Relaxed structures from a DFT study of these cases:
- triethylaluminium adsorbed on a full inhibitor layer of butanethiol (bound by BuSH → C4H9S* + ½ H2; 5.9 per nm²) on bare Mo(110)
- the reaction AlEt3 → C6H14Al* + H* (by C-H scission; AlEt3 = triethylaluminium) at a full inhibitor layer of butanethiol (bound by BuSH → C4H9S* + ½ H2; 5.9 per nm²) on bare Mo(110)
- the reaction AlEt3 → AlEt2* + Et* (AlEt3 = triethylaluminium) at a full inhibitor layer of butanethiol (bound by BuSH → C4H9S* + ½ H2; 5.9 per nm²) on bare Mo(110)
- the reaction [C4H9S]* + AlEt3 → Et* + [C4H9S]AlEt2 (AlEt3 = triethylaluminium) at a full inhibitor layer of butanethiol (bound by BuSH → C4H9S* + ½ H2; 5.9 per nm²) on bare Mo(110)
- triethylaluminium adsorbed on a full inhibitor layer of butanethiol (bound by BuSH → C4H9S* + ½ H2; 5.9 per nm²), less one molecule per cell, on bare Mo(110)
- the reaction AlEt3 → C6H14Al* + H* (by C-H scission; AlEt3 = triethylaluminium) at a full inhibitor layer of butanethiol (bound by BuSH → C4H9S* + ½ H2; 5.9 per nm²), less one molecule per cell, on bare Mo(110)
- the reaction [C4H9S]* + AlEt3 → Et* + [C4H9S]AlEt2 (AlEt3 = triethylaluminium) at a full inhibitor layer of butanethiol (bound by BuSH → C4H9S* + ½ H2; 5.9 per nm²), less one molecule per cell, on bare Mo(110)
- the reaction AlEt3 → AlEt2* + Et* (AlEt3 = triethylaluminium) at a full inhibitor layer of butanethiol (bound by BuSH → C4H9S* + ½ H2; 5.9 per nm²), less one molecule per cell, on bare Mo(110)

They can include metastable forms and reference structures, such as a clean host or a free molecule. Learned potentials proposed many of the starting structures, and made any amorphous part.

A slab (AlC42H96Mo88S9), relaxed in r2SCAN+rVV10 with the first 44 atoms held:
236
Lattice="12.9631 0 0 -6.1003 11.8623 0 0 0 30" pbc="T T F"
Mo 6.482 0 6
Mo 9.15 0.539 6
Mo 11.819 1.078 6
Mo 1.525 1.618 6
Mo 4.194 2.157 6
Mo 6.863 2.696 6
Mo 9.532 3.235 6
Mo -0.762 3.774 6
Mo 1.906 4.314 6
Mo 4.575 4.853 6
Mo 7.244 5.392 6
Mo -3.05 5.931 6
Mo -0.381 6.47 6
Mo 2.288 7.01 6
Mo 4.957 7.549 6
Mo 7.625 8.088 6
Mo -2.669 8.627 6
Mo 0 9.166 6
Mo 2.669 9.706 6
Mo 5.338 10.245 6
Mo -4.957 10.784 6
Mo -2.288 11.323 6
Mo 0 0 8.223
Mo 2.669 0.539 8.223
Mo 5.338 1.078 8.223
Mo 8.007 1.618 8.223
Mo 10.676 2.157 8.223
Mo 0.381 2.696 8.223
Mo 3.05 3.235 8.223
Mo 5.719 3.774 8.223
Mo 8.388 4.314 8.223
Mo -1.906 4.853 8.223
Mo 0.763 5.392 8.223
Mo 3.431 5.931 8.223
Mo 6.1 6.47 8.223
Mo 8.769 7.01 8.223
Mo -1.525 7.549 8.223
Mo 1.144 8.088 8.223
Mo 3.813 8.627 8.223
Mo 6.482 9.166 8.223
Mo -3.813 9.706 8.223
Mo -1.144 10.245 8.223
Mo 1.525 10.784 8.223
Mo 4.194 11.323 8.223
Mo 11.795 1.098 10.422
Mo 1.541 1.605 10.441
Mo 6.839 2.719 10.438
Mo 1.884 4.342 10.443
Mo -3.06 5.954 10.438
Mo 7.61 8.098 10.444
Mo -2.659 8.618 10.449
Mo 2.654 9.712 10.429
Mo 5.347 10.226 10.443
Mo -2.303 11.337 10.422
Mo 0.395 11.843 10.435
Mo 9.149 0.54 10.453
Mo 4.184 2.159 10.461
Mo 9.541 3.236 10.474
Mo -0.774 3.776 10.469
Mo 4.564 4.849 10.453
Mo 7.239 5.385 10.463
Mo -0.4 6.474 10.458
Mo 2.287 6.995 10.46
Mo 4.969 7.541 10.468
Mo 0.013 9.163 10.461
Mo -4.948 10.785 10.451
Mo 6.859 11.857 12.549
Mo 5.339 1.041 12.574
Mo 7.981 1.593 12.553
Mo 0.38 2.665 12.573
Mo 3.071 3.203 12.589
Mo 8.38 4.335 12.645
Mo -1.88 4.819 12.625
Mo 6.105 6.467 12.596
Mo 8.81 6.978 12.612
Mo 1.162 8.077 12.589
Mo 3.833 8.6 12.58
Mo -3.78 9.688 12.562
Mo -1.123 10.236 12.565
Mo 4.215 11.282 12.562
Mo 5.756 3.766 12.698
Mo 0.825 5.374 12.679
Mo 3.426 5.915 12.682
Mo -1.515 7.531 12.7
Mo 6.509 9.174 12.719
Mo 1.543 10.789 12.739
Mo 2.644 0.504 12.769
Mo 10.628 2.097 12.763
S 9.187 0.624 14.381
S 3.995 1.928 14.398
S -1.021 3.42 14.401
S 0.192 9.527 14.438
S -4.868 10.973 14.395
S 5.185 8.024 14.478
S -2.828 6.674 14.626
S 7.16 3.813 14.717
S 2.194 5.257 14.714
H 7.353 6.109 15.529
H 2.352 7.531 15.582
H -2.644 8.89 15.609
H 5.219 10.072 15.704
H 0.125 11.451 15.821
H 1.093 0.899 15.923
C 7.067 5.159 15.988
C 2.094 6.565 16.025
C -2.894 7.909 16.021
C 5.09 9.039 16.04
H 8.959 2.256 16.063
H 4.013 3.596 16.05
H -1.067 5.01 16.127
C 0.056 10.391 16.083
C -5.025 11.684 16.108
C 9.025 1.169 16.15
C 3.931 2.513 16.162
C -1.114 3.921 16.185
H 6.02 5.224 16.3
H 1.048 6.6 16.346
H -3.939 7.925 16.344
H 4.06 8.919 16.386
H -0.962 10.189 16.426
H 6.936 11.41 16.444
H 8.049 0.804 16.476
H 2.92 2.289 16.511
H 10.85 3.641 16.527
H 11.105 0.99 16.636
H 5.981 2.09 16.612
H 0.951 3.531 16.593
H 7.104 8.767 16.707
H 2.091 10.143 16.708
H -2.969 11.445 16.659
H 9.013 4.78 16.779
H 4.052 6.204 16.816
H -0.932 7.519 16.786
C 10.135 0.739 17.082
C 5 1.977 17.089
C -0.02 3.379 17.079
C 7.979 4.781 17.144
C -1.97 7.479 17.144
C 6.088 8.637 17.1
C 1.083 9.974 17.11
C -3.96 11.257 17.092
H -0.141 2.301 17.226
C 3.014 6.183 17.173
H 4.021 11.514 17.213
H 4.852 0.908 17.275
H 5.98 7.57 17.323
H 0.998 8.9 17.298
H -4.025 10.179 17.269
H -2.169 6.43 17.392
H 7.757 3.753 17.455
H 2.812 5.147 17.471
H 8.106 6.725 18.057
H 3.049 8.13 18.083
H 6.013 10.517 18.137
H 2.065 1.229 18.196
H 5.13 3.814 18.193
H -1.954 9.37 18.173
H 0.962 11.821 18.195
H 10.013 2.518 18.282
H 0.11 5.168 18.261
C 1.987 0.158 18.407
C 9.981 1.433 18.437
C 4.973 2.75 18.41
C -0.042 4.095 18.431
C 7.869 5.699 18.354
C 2.864 7.095 18.383
C -2.116 8.315 18.409
C 5.919 9.454 18.378
C 0.903 10.751 18.412
H 6.827 5.715 18.699
H 1.826 7.062 18.733
H 0.973 0.002 18.792
H 8.984 1.219 18.836
H -3.149 8.238 18.766
H 4.897 9.325 18.754
H -0.109 10.578 18.794
H 3.972 2.675 18.851
H -1.039 3.999 18.878
H 7.013 2.321 19.007
H 2.009 3.661 18.984
H 12.039 1.188 19.069
H 7.94 9.2 19.105
H 2.939 10.52 19.119
H -2.081 11.744 19.113
H 9.82 5.236 19.173
H 4.839 6.695 19.204
H -0.125 7.969 19.191
C 6.004 2.279 19.425
C 1.005 3.578 19.408
C 11.031 1.03 19.461
C 8.776 5.27 19.499
C 3.796 6.73 19.529
C -1.165 7.882 19.515
C 6.916 9.094 19.469
C 1.918 10.395 19.489
C -3.105 11.641 19.482
H 5.817 1.249 19.735
H 0.836 2.527 19.651
H 4.842 11.837 19.73
H -1.336 6.84 19.797
H 6.79 8.06 19.8
H 1.807 9.358 19.816
H -3.238 10.608 19.809
H 8.509 4.273 19.859
H 3.544 5.758 19.961
H 5.989 2.905 20.319
H 0.989 4.14 20.343
H 8.714 5.958 20.345
H 3.736 7.51 20.306
H 6.803 9.74 20.342
H 2.894 0.422 20.359
H 10.936 1.614 20.379
H -1.282 8.494 20.414
H 1.807 11.032 20.37
H 1.091 6.295 20.987
H 6.102 5.339 21.144
H 4.306 9.854 21.128
H 3.896 4.512 22.096
C 0.954 6.383 22.068
C 5.99 5.087 22.204
H -0.102 6.616 22.234
H 6.023 8.28 22.175
H 1.7 8.414 22.203
C 4.572 9.894 22.188
H 6.394 4.078 22.336
H 5.306 10.699 22.301
H 1.137 5.392 22.493
Al 3.821 7.042 22.562
C 4.529 5.209 22.66
C 1.897 7.436 22.66
C 5.09 8.54 22.688
H 3.67 10.203 22.722
H 6.642 5.768 22.756
H 4.446 4.87 23.703
H 1.659 7.581 23.725
H 5.378 8.629 23.746

A slab (AlC42H96Mo88S9), relaxed in r2SCAN+rVV10 with the first 44 atoms held:
236
Lattice="12.9631 0 0 -6.1003 11.8623 0 0 0 30" pbc="T T F"
Mo 6.482 0 6
Mo 9.15 0.539 6
Mo 11.819 1.078 6
Mo 1.525 1.618 6
Mo 4.194 2.157 6
Mo 6.863 2.696 6
Mo 9.532 3.235 6
Mo -0.762 3.774 6
Mo 1.906 4.314 6
Mo 4.575 4.853 6
Mo 7.244 5.392 6
Mo -3.05 5.931 6
Mo -0.381 6.47 6
Mo 2.288 7.01 6
Mo 4.957 7.549 6
Mo 7.625 8.088 6
Mo -2.669 8.627 6
Mo 0 9.166 6
Mo 2.669 9.706 6
Mo 5.338 10.245 6
Mo -4.957 10.784 6
Mo -2.288 11.323 6
Mo 0 0 8.223
Mo 2.669 0.539 8.223
Mo 5.338 1.078 8.223
Mo 8.007 1.618 8.223
Mo 10.676 2.157 8.223
Mo 0.381 2.696 8.223
Mo 3.05 3.235 8.223
Mo 5.719 3.774 8.223
Mo 8.388 4.314 8.223
Mo -1.906 4.853 8.223
Mo 0.763 5.392 8.223
Mo 3.431 5.931 8.223
Mo 6.1 6.47 8.223
Mo 8.769 7.01 8.223
Mo -1.525 7.549 8.223
Mo 1.144 8.088 8.223
Mo 3.813 8.627 8.223
Mo 6.482 9.166 8.223
Mo -3.813 9.706 8.223
Mo -1.144 10.245 8.223
Mo 1.525 10.784 8.223
Mo 4.194 11.323 8.223
Mo 11.795 1.098 10.422
Mo 1.541 1.605 10.442
Mo 6.839 2.719 10.438
Mo 1.884 4.342 10.443
Mo -3.059 5.954 10.437
Mo 7.61 8.097 10.443
Mo -2.659 8.618 10.45
Mo 2.654 9.712 10.427
Mo 5.347 10.226 10.442
Mo -2.304 11.338 10.421
Mo 0.394 11.843 10.434
Mo 9.149 0.539 10.452
Mo 4.184 2.159 10.461
Mo 9.541 3.237 10.474
Mo -0.774 3.777 10.469
Mo 4.565 4.85 10.453
Mo 7.24 5.384 10.462
Mo -0.4 6.475 10.459
Mo 2.288 6.996 10.459
Mo 4.969 7.541 10.467
Mo 0.013 9.163 10.46
Mo -4.948 10.785 10.451
Mo 6.858 11.856 12.549
Mo 5.337 1.041 12.574
Mo 7.981 1.592 12.552
Mo 0.38 2.665 12.574
Mo 3.073 3.204 12.59
Mo 8.38 4.334 12.645
Mo -1.879 4.819 12.625
Mo 6.105 6.467 12.596
Mo 8.809 6.977 12.611
Mo 1.163 8.077 12.588
Mo 3.833 8.6 12.578
Mo -3.78 9.687 12.561
Mo -1.123 10.236 12.565
Mo 4.214 11.282 12.562
Mo 5.757 3.765 12.697
Mo 0.827 5.375 12.678
Mo 3.427 5.916 12.684
Mo -1.514 7.529 12.701
Mo 6.509 9.174 12.72
Mo 1.542 10.789 12.741
Mo 2.642 0.502 12.768
Mo 10.628 2.095 12.764
S 9.183 0.619 14.38
S 3.992 1.924 14.398
S -1.025 3.418 14.4
S 0.187 9.518 14.437
S -4.871 10.967 14.393
S 5.182 8.018 14.474
S -2.831 6.667 14.625
S 7.16 3.808 14.717
S 2.195 5.249 14.712
H 7.356 6.103 15.531
H 2.346 7.52 15.586
H -2.646 8.88 15.611
H 5.211 10.061 15.706
H 0.119 11.437 15.827
H 1.094 0.891 15.924
H 4.022 3.593 16.048
C 7.069 5.153 15.989
C 2.093 6.552 16.027
C -2.896 7.899 16.022
C 5.087 9.027 16.041
H 8.939 2.237 16.073
H -1.095 4.995 16.137
C 0.053 10.376 16.085
C -5.025 11.676 16.108
C 9.015 1.15 16.153
C 3.932 2.51 16.161
C -1.127 3.905 16.187
H 6.021 5.219 16.301
H 1.047 6.582 16.349
H -3.941 7.915 16.345
H 4.058 8.902 16.389
H -0.964 10.171 16.429
H 6.936 11.403 16.446
H 8.041 0.774 16.475
H 2.919 2.294 16.51
H 10.84 3.61 16.525
H 11.096 0.981 16.636
H 5.978 2.075 16.613
H 0.942 3.535 16.592
H 7.103 8.761 16.701
H 2.089 10.129 16.706
H -2.969 11.431 16.655
H 9.014 4.771 16.78
H 4.053 6.196 16.813
H -0.935 7.504 16.786
C 10.127 0.724 17.082
C 4.997 1.968 17.09
C -0.027 3.37 17.078
C 7.98 4.773 17.145
C -1.972 7.466 17.144
C 6.09 8.626 17.097
C 1.082 9.958 17.109
C -3.959 11.246 17.09
H -0.137 2.29 17.219
C 3.016 6.171 17.172
H 4.02 11.498 17.21
H 4.842 0.901 17.276
H 5.986 7.559 17.319
H 0.999 8.883 17.296
H -4.026 10.169 17.268
H -2.174 6.417 17.392
H 7.756 3.745 17.455
H 2.818 5.134 17.468
H 8.112 6.716 18.061
H 3.048 8.116 18.087
H 6.012 10.506 18.136
H 2.077 1.219 18.192
H 5.137 3.805 18.192
H -1.954 9.357 18.175
H 0.959 11.802 18.199
H 9.997 2.5 18.287
H 0.088 5.154 18.269
C 1.993 0.149 18.404
C 9.973 1.414 18.439
C 4.974 2.742 18.41
C -0.054 4.079 18.434
C 7.872 5.69 18.356
C 2.866 7.08 18.385
C -2.116 8.302 18.41
C 5.92 9.442 18.376
C 0.902 10.731 18.414
H 6.831 5.708 18.702
H 1.829 7.043 18.737
H 8.979 1.192 18.842
H -3.149 8.226 18.768
H 4.899 9.311 18.754
H -0.109 10.556 18.797
H -5.122 11.861 18.79
H 3.974 2.672 18.852
H -1.049 3.97 18.881
H 7.013 2.304 19.004
H 2.001 3.663 18.982
H 12.035 1.183 19.064
H 7.942 9.192 19.101
H 2.939 10.501 19.118
H -2.077 11.722 19.109
H 9.823 5.219 19.173
H 4.843 6.68 19.199
H -0.126 7.953 19.191
C 6.005 2.267 19.424
C 0.998 3.565 19.406
C 11.03 1.016 19.459
C 8.78 5.257 19.5
C 3.802 6.714 19.527
C -1.166 7.868 19.516
C 6.919 9.083 19.465
C 1.919 10.375 19.489
C -3.1 11.628 19.479
H 0.841 2.511 19.641
H 5.813 1.238 19.735
H 4.85 11.822 19.725
H -1.338 6.826 19.798
H 6.796 8.048 19.795
H 1.809 9.338 19.815
H -3.24 10.598 19.81
H 8.509 4.26 19.859
H 3.552 5.741 19.959
H 5.994 2.893 20.318
H 0.977 4.12 20.345
H 8.721 5.944 20.348
H 3.745 7.493 20.305
H 6.806 9.728 20.339
H 2.904 0.413 20.354
H 10.934 1.597 20.378
H -1.28 8.48 20.414
H 1.808 11.011 20.371
H 1.091 6.276 20.986
H 4.308 9.835 21.131
H 6.11 5.32 21.157
H 3.893 4.493 22.087
C 0.953 6.368 22.067
C 5.988 5.062 22.213
H -0.102 6.605 22.231
H 6.025 8.254 22.166
H 1.705 8.398 22.195
C 4.58 9.872 22.19
H 6.388 4.051 22.343
H 5.316 10.675 22.302
H 1.133 5.379 22.496
Al 3.822 7.022 22.559
C 4.524 5.186 22.659
C 1.899 7.421 22.656
C 5.096 8.516 22.685
H 3.681 10.182 22.729
H 6.638 5.737 22.776
H 4.431 4.844 23.699
H 1.661 7.571 23.719
H 5.389 8.601 23.742

A slab (C36H81Mo88S9), relaxed in r2SCAN+rVV10 with the first 44 atoms held:
214
Lattice="12.9631 0 0 -6.1003 11.8623 0 0 0 27.5" pbc="T T F"
Mo 6.482 0 6
Mo 9.15 0.539 6
Mo 11.819 1.078 6
Mo 1.525 1.618 6
Mo 4.194 2.157 6
Mo 6.863 2.696 6
Mo 9.532 3.235 6
Mo -0.762 3.774 6
Mo 1.906 4.314 6
Mo 4.575 4.853 6
Mo 7.244 5.392 6
Mo -3.05 5.931 6
Mo -0.381 6.47 6
Mo 2.288 7.01 6
Mo 4.957 7.549 6
Mo 7.625 8.088 6
Mo -2.669 8.627 6
Mo 0 9.166 6
Mo 2.669 9.706 6
Mo 5.338 10.245 6
Mo -4.957 10.784 6
Mo -2.288 11.323 6
Mo 0 0 8.223
Mo 2.669 0.539 8.223
Mo 5.338 1.078 8.223
Mo 8.007 1.618 8.223
Mo 10.676 2.157 8.223
Mo 0.381 2.696 8.223
Mo 3.05 3.235 8.223
Mo 5.719 3.774 8.223
Mo 8.388 4.314 8.223
Mo -1.906 4.853 8.223
Mo 0.763 5.392 8.223
Mo 3.431 5.931 8.223
Mo 6.1 6.47 8.223
Mo 8.769 7.01 8.223
Mo -1.525 7.549 8.223
Mo 1.144 8.088 8.223
Mo 3.813 8.627 8.223
Mo 6.482 9.166 8.223
Mo -3.813 9.706 8.223
Mo -1.144 10.245 8.223
Mo 1.525 10.784 8.223
Mo 4.194 11.323 8.223
Mo 11.795 1.097 10.421
Mo 1.54 1.605 10.442
Mo 6.839 2.719 10.437
Mo 1.885 4.343 10.443
Mo -3.059 5.954 10.437
Mo 7.61 8.097 10.445
Mo 2.654 9.712 10.427
Mo 5.348 10.226 10.443
Mo -2.304 11.337 10.422
Mo 0.394 11.843 10.434
Mo 9.149 0.539 10.452
Mo 4.183 2.159 10.462
Mo 9.54 3.236 10.473
Mo -0.775 3.776 10.468
Mo 4.564 4.851 10.453
Mo 7.24 5.385 10.462
Mo -0.4 6.475 10.457
Mo 2.288 6.996 10.46
Mo 4.97 7.542 10.468
Mo -2.659 8.618 10.45
Mo 0.013 9.163 10.461
Mo -4.948 10.784 10.452
Mo 6.859 11.857 12.548
Mo 5.338 1.04 12.575
Mo 7.98 1.592 12.552
Mo 0.379 2.665 12.573
Mo 3.073 3.204 12.591
Mo 8.382 4.335 12.644
Mo -1.879 4.818 12.62
Mo 6.105 6.469 12.596
Mo 8.81 6.976 12.615
Mo 1.161 8.078 12.589
Mo 3.833 8.601 12.58
Mo -3.779 9.687 12.561
Mo -1.122 10.236 12.568
Mo 4.213 11.281 12.561
Mo 5.757 3.766 12.694
Mo 0.824 5.376 12.673
Mo 3.427 5.918 12.684
Mo -1.516 7.529 12.7
Mo 6.51 9.177 12.726
Mo 1.543 10.788 12.739
Mo 2.64 0.501 12.772
Mo 10.629 2.096 12.762
S 9.187 0.624 14.38
S 3.987 1.916 14.397
S -1.029 3.417 14.399
S 0.195 9.525 14.439
S -4.881 10.962 14.396
S 5.182 8.012 14.475
S -2.828 6.688 14.633
S 7.158 3.811 14.714
S 2.189 5.252 14.705
H 7.349 6.108 15.521
H 2.33 7.518 15.6
H -2.646 8.911 15.605
H 5.149 10.033 15.738
H 0.13 11.443 15.829
H 1.028 0.883 15.926
H 3.99 3.579 16.049
C 7.071 5.158 15.983
C 2.087 6.544 16.032
C -2.899 7.932 16.02
H 8.934 2.247 16.066
H -1.162 4.988 16.134
C 5.06 8.991 16.06
C 0.066 10.382 16.088
C -5.062 11.668 16.112
C 9.019 1.161 16.151
C 3.918 2.496 16.161
C -1.154 3.898 16.185
H 6.027 5.218 16.305
H -3.944 7.95 16.342
H 1.043 6.562 16.361
H 4.038 8.826 16.41
H -0.951 10.178 16.435
H 6.905 11.367 16.446
H 8.049 0.779 16.477
H 2.91 2.261 16.512
H 10.824 3.567 16.52
H 11.102 1.013 16.636
H 5.973 2.089 16.606
H 0.926 3.584 16.593
H 7.086 8.782 16.721
H 2.103 10.143 16.71
H -3.002 11.475 16.666
H 9.027 4.791 16.755
H 4.057 6.217 16.806
H -0.938 7.541 16.786
C 10.136 0.747 17.081
C 4.995 1.972 17.088
C -0.038 3.407 17.083
C 7.996 4.784 17.13
C -1.975 7.501 17.143
C 6.076 8.611 17.113
C 1.097 9.969 17.113
C -3.988 11.268 17.099
H -0.123 2.329 17.249
C 3.021 6.145 17.162
H 4.038 11.521 17.211
H 4.855 0.904 17.282
H 6.003 7.54 17.325
H 1.02 8.894 17.303
H -4.03 10.19 17.279
H 7.783 3.754 17.441
H 2.857 5.088 17.403
H -2.174 6.452 17.389
H 8.119 6.725 18.05
H 1.998 1.239 18.207
H 5.115 3.821 18.17
H 0.03 5.224 18.219
H 3.001 8.028 18.205
H -1.962 9.39 18.178
H 5.943 10.477 18.169
H 0.971 11.817 18.198
H 9.985 2.521 18.286
C 7.891 5.697 18.345
C 1.943 0.166 18.414
C 9.972 1.436 18.438
C 4.966 2.759 18.4
C -0.085 4.152 18.419
C 2.85 6.969 18.432
C -2.12 8.333 18.411
C 5.873 9.41 18.399
C 0.913 10.746 18.415
H 6.854 5.704 18.701
H 8.979 1.203 18.838
H 3.966 2.684 18.844
H 1.814 6.877 18.78
H -3.152 8.254 18.773
H 4.852 9.247 18.762
H -0.1 10.573 18.794
H -5.167 11.848 18.801
H -1.079 4.032 18.867
H 7.01 2.349 18.995
H 1.976 3.776 18.973
H 12.035 1.231 19.07
H 9.856 5.252 19.14
H 2.947 10.519 19.128
H -2.117 11.789 19.112
H 4.842 6.638 19.215
H -0.124 7.987 19.179
H 7.891 9.216 19.161
C 6.004 2.31 19.419
C 0.978 3.704 19.412
C 11.031 1.051 19.46
C 8.816 5.268 19.476
C 3.803 6.542 19.54
C -1.161 7.903 19.513
C 6.864 9.063 19.5
C 1.926 10.392 19.495
C -3.137 11.665 19.484
H 5.823 1.284 19.747
H 0.825 2.666 19.718
H 4.863 11.855 19.724
H 8.568 4.262 19.825
H 3.64 5.497 19.817
H -1.333 6.862 19.799
H 6.769 8.019 19.806
H 1.817 9.354 19.817
H -3.248 10.628 19.806
H 5.991 2.95 20.303
H 0.965 4.322 20.312
H 8.753 5.946 20.33
H 2.853 0.44 20.364
H 10.923 1.63 20.38
H 3.678 7.152 20.438
H -1.272 8.519 20.408
H 6.711 9.687 20.384
H 1.807 11.029 20.374

A slab (C36H81Mo88S9), relaxed in r2SCAN+rVV10 with the first 44 atoms held:
214
Lattice="12.9631 0 0 -6.1003 11.8623 0 0 0 27.5" pbc="T T F"
Mo 6.482 0 6
Mo 9.15 0.539 6
Mo 11.819 1.078 6
Mo 1.525 1.618 6
Mo 4.194 2.157 6
Mo 6.863 2.696 6
Mo 9.532 3.235 6
Mo -0.762 3.774 6
Mo 1.906 4.314 6
Mo 4.575 4.853 6
Mo 7.244 5.392 6
Mo -3.05 5.931 6
Mo -0.381 6.47 6
Mo 2.288 7.01 6
Mo 4.957 7.549 6
Mo 7.625 8.088 6
Mo -2.669 8.627 6
Mo 0 9.166 6
Mo 2.669 9.706 6
Mo 5.338 10.245 6
Mo -4.957 10.784 6
Mo -2.288 11.323 6
Mo 0 0 8.223
Mo 2.669 0.539 8.223
Mo 5.338 1.078 8.223
Mo 8.007 1.618 8.223
Mo 10.676 2.157 8.223
Mo 0.381 2.696 8.223
Mo 3.05 3.235 8.223
Mo 5.719 3.774 8.223
Mo 8.388 4.314 8.223
Mo -1.906 4.853 8.223
Mo 0.763 5.392 8.223
Mo 3.431 5.931 8.223
Mo 6.1 6.47 8.223
Mo 8.769 7.01 8.223
Mo -1.525 7.549 8.223
Mo 1.144 8.088 8.223
Mo 3.813 8.627 8.223
Mo 6.482 9.166 8.223
Mo -3.813 9.706 8.223
Mo -1.144 10.245 8.223
Mo 1.525 10.784 8.223
Mo 4.194 11.323 8.223
Mo 6.499 0.011 10.386
Mo 11.799 1.093 10.421
Mo 1.556 1.595 10.439
Mo 1.885 4.347 10.442
Mo 9.884 5.948 10.432
Mo -0.402 6.467 10.449
Mo 4.977 7.54 10.447
Mo 7.602 8.09 10.448
Mo -2.673 8.61 10.435
Mo 5.342 10.25 10.422
Mo 9.15 0.55 10.469
Mo 4.187 2.168 10.462
Mo 6.846 2.725 10.456
Mo 9.535 3.233 10.474
Mo -0.771 3.78 10.45
Mo 4.558 4.855 10.459
Mo 7.231 5.378 10.468
Mo 2.273 7.003 10.486
Mo 0.005 9.162 10.467
Mo 2.681 9.697 10.46
Mo -4.945 10.788 10.451
Mo -2.271 11.314 10.463
Mo 0.415 2.631 12.533
Mo 5.397 1.006 12.563
Mo 8.036 1.557 12.61
Mo 3.073 3.213 12.585
Mo 8.387 4.337 12.649
Mo -1.908 4.824 12.584
Mo 8.797 6.973 12.617
Mo 3.783 8.667 12.62
Mo 6.5 9.147 12.644
Mo -3.77 9.716 12.573
Mo -1.128 10.227 12.565
Mo 1.511 10.755 12.622
Mo 4.277 11.34 12.598
Mo -6.076 11.827 12.577
Mo 5.764 3.771 12.733
Mo 0.805 5.347 12.742
Mo 3.459 5.965 12.66
Mo 6.048 6.472 12.657
Mo -1.517 7.542 12.658
Mo 1.027 7.993 12.662
Mo 2.703 0.538 12.791
Mo 10.715 2.169 12.756
S 9.482 0.871 14.425
S 4.081 1.938 14.356
S -0.863 3.58 14.367
S 2.201 9.268 14.367
S -4.719 11.084 14.405
S -2.77 6.727 14.613
S 6.637 7.838 14.643
S 7.221 3.695 14.734
S 2.319 5.161 14.68
H -2.345 8.855 15.709
H 5.168 9.366 15.743
H 7.536 5.866 15.797
H 2.218 7.287 15.826
H 4.535 7.714 15.879
C -2.858 7.939 16.014
C 5.431 8.33 15.977
H 0.971 0.857 16.053
H 9.298 2.493 16.123
C 7.134 4.914 16.139
H -1.02 5.102 16.146
C 2.038 6.265 16.147
H -3.924 8.156 16.138
C 2.313 9.77 16.136
H 2.721 10.777 16.052
C -5.056 11.632 16.14
C 9.3 1.406 16.181
C 3.974 2.352 16.159
H 4.041 3.442 16.151
C -1.034 4.011 16.166
H 6.07 5.049 16.363
H 0.976 6.174 16.395
H 6.913 11.237 16.369
H 8.29 1.096 16.465
H 2.96 2.079 16.467
H 10.922 3.703 16.453
H 0.232 10.258 16.453
H 6.022 1.913 16.608
H 3.078 9.138 16.592
H 1.017 3.645 16.687
H 11.341 1.151 16.78
H -3.022 11.432 16.798
H 3.974 5.96 17.021
C 1.057 9.769 16.982
C 10.343 0.883 17.139
C 5.035 1.753 17.058
C 0.02 3.465 17.106
H 8.969 4.356 17.077
H -1.178 7.156 17.092
H 4.903 0.67 17.157
H -0.084 2.382 17.219
H 7.181 8.43 17.204
H 0.742 8.741 17.19
C -4.03 11.207 17.166
H 4.214 11.651 17.177
C 7.905 4.394 17.339
C 2.92 5.863 17.313
C -2.252 7.316 17.257
C 6.112 8.213 17.332
H -4.073 10.123 17.302
H -2.689 6.323 17.42
H 2.771 4.803 17.542
H 7.606 3.365 17.565
H 6.062 7.177 17.678
H 5.629 10.176 18.047
H 1.284 11.584 18.118
H 1.858 1.137 18.322
H 5.143 3.505 18.29
H 0.02 5.221 18.337
H 2.769 7.753 18.333
H -2.021 9.157 18.327
C 1.388 10.509 18.29
C 4.961 2.432 18.428
H 8.062 6.275 18.376
C 5.581 9.145 18.415
C 1.819 0.055 18.493
C 10.099 1.457 18.534
H 10.189 2.547 18.488
C -0.112 4.142 18.471
C -2.445 8.164 18.505
H 2.448 10.349 18.526
C 7.745 5.249 18.592
C 2.664 6.689 18.57
H 4.523 8.94 18.612
H -3.518 8.318 18.673
H 9.062 1.255 18.823
H 3.939 2.348 18.816
H -1.138 4.016 18.839
H -5.303 11.7 18.822
H 6.683 5.307 18.861
H 1.624 6.555 18.887
H 6.963 1.934 19.092
H 1.896 3.691 19.161
H 12.078 1.06 19.317
H -0.506 10.223 19.323
H -2.272 11.692 19.259
H 4.645 6.474 19.416
C 5.935 1.875 19.455
C 0.866 3.63 19.519
H 9.603 4.642 19.527
H 7.433 9.269 19.527
C 0.563 10.088 19.494
C 11.035 0.902 19.595
H -0.761 7.33 19.582
C -3.301 11.54 19.592
H 5.725 0.827 19.675
C 3.604 6.32 19.71
C -1.821 7.537 19.743
H 0.729 9.033 19.72
C 6.382 9.025 19.705
H 4.786 11.689 19.722
H 0.667 2.587 19.773
C 8.539 4.704 19.772
H -3.403 10.491 19.877
H 8.208 3.699 20.041
H 3.493 5.269 19.985
H -2.307 6.59 19.987
H 6.345 8.006 20.098
H 5.881 2.43 20.393
H 0.8 4.214 20.44
H 0.836 10.666 20.38
H 2.648 0.285 20.487
H 6.013 9.697 20.483
H 10.871 1.38 20.564
H 3.417 6.923 20.602
H -1.902 8.191 20.615
H 8.438 5.34 20.654
